Relaxed surfaces of Cr4GaAsC2 (P63/mmc)

Miller indices refer to the conventional cell with roughly a = 3.0 Å, c = 23.9 Å. A slab's termination, or an adsorbate's site, needn't be the most stable one. Unless it was free, the lattice is the bulk crystal's, which may come from another functional.

A (0001) slab (4 As, 8 C, 16 Cr and 4 Ga atoms, net moment 1 μB), relaxed in r2SCAN:
32
Lattice="3.0426 0 0 0 5.27 0 0 0 38.2321" pbc="T T F"
As 0 0.101 7.157
Cr 1.521 4.478 9.03
Cr 0 1.668 9.067
C 0 3.515 10.008
C 1.521 0.876 10.116
Cr 1.521 2.665 11.038
Cr 0 5.242 11.104
Ga 0 1.776 13.124
Ga 1.521 4.365 13.138
Cr 0 0 15.183
Cr 1.521 2.633 15.192
C 1.521 0.878 16.198
C 0 3.513 16.203
Cr 0 1.755 17.227
Cr 1.521 4.393 17.226
As 0 -0.001 19.117
As 1.521 2.635 19.115
Cr 1.521 0.88 21.005
Cr 0 3.512 21.007
C 0 1.757 22.034
C 1.521 4.392 22.029
Cr 0 0.002 23.04
Cr 1.521 2.635 23.049
Ga 1.521 0.859 25.108
Ga 0 3.54 25.094
Cr 1.521 2.663 27.128
Cr 0 5.24 27.194
C 0 1.759 28.116
C 1.521 4.39 28.224
Cr 1.521 0.967 29.166
Cr 0 3.427 29.202
As 1.521 2.534 31.075

A (0001) slab (2 As, 4 C, 8 Cr and 2 Ga atoms, net moment 0.1 μB), relaxed in r2SCAN with the first 8 atoms held:
16
Lattice="3.0426 0 0 -1.5213 2.635 0 0 0 36.3441" pbc="T T F"
Ga 0 1.757 13.128
Cr 0 0 15.189
C 1.521 0.878 16.204
Cr 0 1.757 17.228
As 0 0 19.116
Cr 1.521 0.878 21.004
C 0 1.757 22.028
Cr 0 0 23.043
As 0 0 7.191
Cr 0 1.757 9.027
C 1.521 0.878 10.065
Cr 0 0 11.061
Ga 1.521 0.878 25.103
Cr 0 0 27.161
C 0 1.757 28.182
Cr 1.521 0.878 29.165
